Relaxed surfaces of Zr3SnO8 (I-42m)

Miller indices refer to the conventional cell with roughly a = 5.1 Å, c = 10.5 Å. A slab's termination, or an adsorbate's site, needn't be the most stable one. Unless it was free, the lattice is the bulk crystal's, which may come from another functional.

A (001) slab (16 O, 2 Sn and 6 Zr atoms), relaxed in r2SCAN with the first 8 atoms held:
24
Lattice="5.0942 0 0 0 5.0942 0 0 0 24.9107" pbc="T T F"
Sn 0 0 11.129
Zr 2.547 2.547 11.129
O 3.893 1.201 12.14
O 1.201 3.893 12.14
O 1.428 1.428 12.771
O 3.667 3.667 12.771
Zr 2.547 0 13.764
Zr 0 2.547 13.764
O 1.228 1.228 7.54
O 3.866 3.866 7.54
Zr 2.547 0 8.47
Zr 0 2.547 8.47
O 3.701 1.394 9.385
O 1.394 3.701 9.385
O 1.22 1.22 10.169
O 3.875 3.875 10.169
O 4.036 1.058 14.682
O 1.058 4.036 14.682
O 1.381 1.381 15.535
O 3.713 3.713 15.535
Zr 0 0 16.315
Sn 2.547 2.547 16.642
O 3.85 1.244 17.374
O 1.244 3.85 17.374

A (103) slab (64 O, 8 Sn and 24 Zr atoms), relaxed in r2SCAN with the first 34 atoms held:
96
Lattice="5.0942 0 0 0 18.5655 0 0 0 26.7061" pbc="T T F"
O 1.12 5.975 11.366
O 3.667 15.258 11.366
O 3.749 6.519 11.757
O 1.201 15.802 11.757
Sn 2.547 8.082 11.907
Sn 0 17.365 11.907
O 1.201 0.362 12.057
O 3.749 9.645 12.057
O 3.667 0.907 12.448
O 1.12 10.189 12.448
Zr 0 2.392 12.63
O 3.975 4.132 12.637
Zr 2.547 11.675 12.63
O 1.428 13.415 12.637
O 1.346 4.304 13.285
O 3.893 13.587 13.285
Zr 0 5.985 13.353
O 1.346 7.667 13.421
Zr 2.547 15.268 13.353
O 3.893 16.95 13.421
Zr 2.547 0.296 14.076
O 3.975 7.839 14.069
Zr 0 9.579 14.076
O 1.428 17.122 14.069
O 1.12 1.782 14.258
O 3.667 11.064 14.258
O 3.749 2.326 14.649
O 1.201 11.609 14.649
Sn 2.547 3.889 14.799
Sn 0 13.172 14.799
O 3.749 5.452 14.949
O 1.201 14.735 14.949
O 1.12 5.996 15.34
O 3.667 15.279 15.34
O 3.588 3.84 7.275
O 3.312 7.151 7.328
Zr 2.456 5.456 7.762
O 3.799 16.551 8.088
O 1.042 7.029 8.241
O 3.539 1.078 8.492
Zr 2.333 8.691 8.474
O 0.812 9.946 8.451
Zr 4.838 18.124 8.592
Sn 4.678 2.953 8.669
O 0.929 1.456 8.871
O 0.851 4.523 8.917
O 3.379 10.669 8.871
O 3.967 13.95 9.133
Sn 2.699 12.478 9.35
O 3.363 5.352 9.547
O 1.45 14.257 9.55
O 1.416 17.523 9.564
Zr 2.739 15.827 9.651
Zr 5.03 6.587 9.811
O 3.839 8.283 9.819
Zr 2.385 1.068 10.32
Zr 5.015 10.163 10.255
O 3.744 2.763 10.436
O 1.276 8.433 10.405
O 3.868 17.829 10.395
O 1.181 11.877 10.465
O 3.853 12.126 11.076
Zr 0.091 13.821 11.08
O 1.386 2.756 11.189
Zr 2.531 4.466 11.253
Zr 5.078 16.788 15.453
O 3.933 18.497 15.517
Zr 2.638 7.433 15.626
O 1.306 9.128 15.63
O 3.728 9.377 16.241
O 1.32 3.425 16.311
O 3.823 12.821 16.301
O 1.197 18.491 16.27
Zr 4.932 1.62 16.386
Zr 2.468 11.09 16.451
O 1.292 12.971 16.887
Zr 2.482 14.666 16.895
O 3.963 3.73 17.142
Zr 0.192 5.426 17.055
O 3.997 6.997 17.156
O 0.816 15.902 17.159
Sn 0.152 8.776 17.356
O 1.42 7.303 17.573
O 3.476 1.232 17.835
O 0.832 10.585 17.835
O 3.398 16.731 17.789
Sn 2.131 18.3 18.037
Zr 2.29 3.13 18.114
O 0.992 1.61 18.214
Zr 4.88 12.563 18.232
O 3.359 11.308 18.255
O 3.589 14.225 18.465
O 1.252 4.702 18.618
Zr 5.003 15.798 18.944
O 0.765 14.103 19.378
O 1.041 17.414 19.431

A (112) slab (32 O, 4 Sn and 12 Zr atoms), relaxed in r2SCAN with the first 21 atoms held:
48
Lattice="6.3841 0 0 0 7.2042 0 0 0 25.849" pbc="T T F"
O 4.814 3.602 10.66
O 4.568 0 11.019
Zr 2.319 0 11.4
Zr 5.511 1.801 11.4
Sn 2.319 3.602 11.4
Zr 5.511 5.403 11.4
O 3.154 1.903 11.971
O 3.154 5.301 11.971
O 0.526 3.602 12.233
O 0.411 0 12.401
O 5.315 2.019 13.448
O 5.315 5.185 13.448
O 2.781 0 13.634
O 2.535 3.602 13.993
Sn 0.287 0 14.374
Zr 3.479 1.801 14.374
Zr 0.287 3.602 14.374
Zr 3.479 5.403 14.374
O 1.121 1.699 14.945
O 1.121 5.505 14.945
O 4.877 0 15.207
O 3.14 1.782 7.55
O 3.14 5.423 7.55
O 0.471 0 7.667
O 0.237 3.602 7.928
Sn 4.208 0 8.306
Zr 1.218 1.746 8.44
Zr 1.218 5.458 8.44
Zr 4.424 3.602 8.549
O 5.213 1.657 9.022
O 5.213 5.547 9.022
O 2.501 0 9.349
O 2.492 3.602 9.399
O 0.982 1.645 10.484
O 0.982 5.559 10.484
O 4.769 3.602 15.416
O 3.284 1.611 16.386
O 3.284 5.593 16.386
O 0.783 3.602 16.533
O 0.55 0 16.899
Zr 4.522 0 17.345
Zr 1.461 1.791 17.251
Zr 1.461 5.413 17.251
Sn 4.561 3.602 17.426
O 5.527 1.888 17.916
O 5.527 5.316 17.916
O 2.695 3.602 18.168
O 2.761 0 18.298

A (105) slab (48 O, 6 Sn and 18 Zr atoms), relaxed in r2SCAN with the first 29 atoms held:
72
Lattice="5.0942 0 0 -2.5471 13.783 0 0 0 27.0482" pbc="T T F"
Sn 0 2.016 11.281
O 1.428 6.031 11.396
O 1.201 3.512 11.756
Zr 2.547 7.73 11.768
O 1.346 11.815 11.836
O 3.667 3.962 12.252
O 1.12 9.145 12.258
Zr 0 13.445 12.255
O 3.893 1.292 12.675
Zr 0 5.377 12.742
O -1.346 9.595 12.755
O -1.12 7.076 13.115
Sn 2.547 11.092 13.229
O 1.428 1.324 13.344
Zr 2.547 3.023 13.716
O -1.346 12.588 13.704
O 1.346 7.108 13.784
O 1.12 4.438 14.206
Zr 0 8.738 14.203
O 1.12 13.039 14.2
O 1.346 10.368 14.623
Zr 0 0.67 14.69
O 3.749 4.888 14.703
O 3.975 2.369 15.063
Sn 2.547 6.385 15.177
O -1.12 10.4 15.292
O 1.346 2.401 15.732
O -1.346 7.881 15.652
Zr 0 12.099 15.664
O 3.708 1.931 7.439
O -1.218 7.811 7.801
Zr -0.336 3.43 8.203
O -1.311 13.509 8.269
O 3.524 4.907 8.437
Zr 2.789 9.245 8.69
O 0.957 5.198 8.839
Zr 2.547 1.08 8.853
O -1.075 10.76 8.886
O 1.336 2.718 9.139
Sn -0.22 6.75 9.126
O 1.534 10.871 9.357
O 1.179 8.197 9.619
Zr -2.244 12.477 9.688
O 3.822 2.795 9.94
O 3.806 0.051 10.086
Zr 2.416 4.543 10.24
O -1.382 8.73 10.386
O 3.832 6.117 10.703
Zr 0.13 10.235 10.708
O 1.293 0.575 10.797
O -1.06 11.849 11.211
O 1.262 8.174 16.141
O -1.581 13.422 16.134
Zr -0.102 3.874 16.227
O 1.394 5.567 16.593
Zr 2.73 9.556 16.742
O 3.514 0.167 16.906
O 1.388 11.27 16.96
Sn 2.2 1.683 17.397
O 4.032 5.737 17.448
O 3.562 3.145 17.607
Zr 0.303 7.335 17.731
O -1.22 11.47 17.8
O 1.049 3.444 18.05
O -0.911 8.94 18.123
Zr 2.463 13.001 18.073
Zr 2.373 4.892 18.29
O 1.599 9.087 18.543
O 1.109 0.656 18.685
Sn 0.347 10.592 18.666
O 1.342 6.345 19.121
O 1.325 12.098 19.498

A (110) slab (48 O, 6 Sn and 18 Zr atoms), relaxed in r2SCAN with the first 36 atoms held:
72
Lattice="7.2042 0 0 0 10.5415 0 0 0 25.8064" pbc="T T F"
Zr 0 0 11.102
Sn 3.602 0 11.102
O 1.583 1.642 11.102
O 5.621 1.642 11.102
O 1.699 4.26 11.102
O 5.505 4.26 11.102
Sn 0 5.271 11.102
Zr 3.602 5.271 11.102
O 2.019 6.912 11.102
O 5.185 6.912 11.102
O 1.903 9.531 11.102
O 5.301 9.531 11.102
O 3.602 3.629 12.685
O 0 8.9 12.685
O 3.602 1.011 12.801
O 0 6.282 12.801
Zr 1.801 2.635 12.903
Zr 5.403 2.635 12.903
Zr 1.801 7.906 12.903
Zr 5.403 7.906 12.903
O 0 1.011 13.005
O 3.602 6.282 13.005
O 0 3.629 13.121
O 3.602 8.9 13.121
Sn 0 0 14.704
Zr 3.602 0 14.704
O 2.019 1.642 14.704
O 5.185 1.642 14.704
O 1.903 4.26 14.704
O 5.301 4.26 14.704
Zr 0 5.271 14.704
Sn 3.602 5.271 14.704
O 1.583 6.912 14.704
O 5.621 6.912 14.704
O 1.699 9.531 14.704
O 5.505 9.531 14.704
O 1.873 4.057 7.467
O 5.331 4.057 7.467
O 1.542 6.793 7.561
O 5.662 6.793 7.561
Sn 3.602 4.983 7.775
Zr 0 5.482 7.769
O 0 1.41 9.091
O 3.602 8.874 9.118
O 0 3.93 9.228
O 3.602 6.305 9.226
Zr 1.821 7.909 9.296
Zr 5.383 7.909 9.296
Zr 1.715 2.639 9.372
Zr 5.489 2.639 9.372
O 0 9.01 9.426
O 3.602 1.276 9.476
O 3.602 3.757 9.479
O 0 6.464 9.551
O 0 1.193 16.255
O 3.602 6.547 16.331
O 3.602 9.027 16.327
O 0 3.739 16.381
Zr 1.715 7.909 16.434
Zr 5.489 7.909 16.434
Zr 1.821 2.638 16.51
Zr 5.383 2.638 16.51
O 3.602 1.034 16.581
O 0 9.201 16.578
O 3.602 3.603 16.688
O 0 6.681 16.715
Zr 0 0.211 18.037
Sn 3.602 10.254 18.032
O 1.542 1.522 18.245
O 5.662 1.522 18.245
O 1.873 9.328 18.34
O 5.331 9.328 18.34
